Relaxed structures: P4/nmm WO3(001) on P4/nmm SnO(001)

1 cell of WO3(001) on 2 of SnO(001), with [010] along [110]; the film is strained by +1.3% and +1.3% in the plane and −0.2% along its normal. The learned potential PET-MAD placed the film on the substrate, for up to three pairs of terminations. DFT then relaxed up to 6 Å on each side of the interface, with the rest of the substrate held and the rest of the film rigid, and the same atoms of each slab alone.

The strained slab of P4/nmm WO3(001) alone (36 O and 12 W atoms), relaxed in r2SCAN+rVV10:
48
Lattice="3.7972 3.7972 0 -3.7972 3.7972 0 0 0 38.4" pbc="T T F"
O -0.036 1.869 7.363
W 0.04 1.945 9.044
O -0.046 3.813 9.273
O -1.889 5.656 9.274
O 1.831 5.657 9.328
O -0.045 7.534 9.329
W 0.028 5.73 9.689
O -0.009 1.896 11.332
O -0.015 5.687 11.414
W -0.009 1.896 13.077
O 1.89 1.9 13.338
O -0.014 3.794 13.338
O 3.794 3.795 13.337
O 1.89 5.687 13.338
W -0.009 5.693 13.583
O -0.01 1.897 15.258
O -0.009 5.694 15.328
W -0.009 1.895 17.003
O 1.89 1.9 17.25
O -0.014 3.794 17.25
O 3.794 3.795 17.249
O 1.89 5.687 17.249
W -0.009 5.693 17.494
O -0.01 1.897 19.169
O -0.009 5.694 19.24
W -0.009 1.895 20.914
O 1.89 1.9 21.161
O -0.014 3.794 21.161
O 3.794 3.795 21.16
O 1.89 5.687 21.16
W -0.009 5.693 21.405
O -0.01 1.897 23.08
O -0.009 5.694 23.151
W -0.009 1.895 24.826
O 1.89 1.9 25.072
O -0.014 3.794 25.072
O 3.794 3.795 25.071
O 1.89 5.687 25.072
W -0.009 5.693 25.317
O -0.004 1.895 27.044
O -0.01 5.696 27.07
W 0.036 1.936 28.76
O 1.84 1.875 29.132
O -0.037 3.744 29.127
O 3.77 3.818 29.173
O 1.913 5.664 29.169
W 0.048 5.744 29.403
O -0.02 5.68 31.085
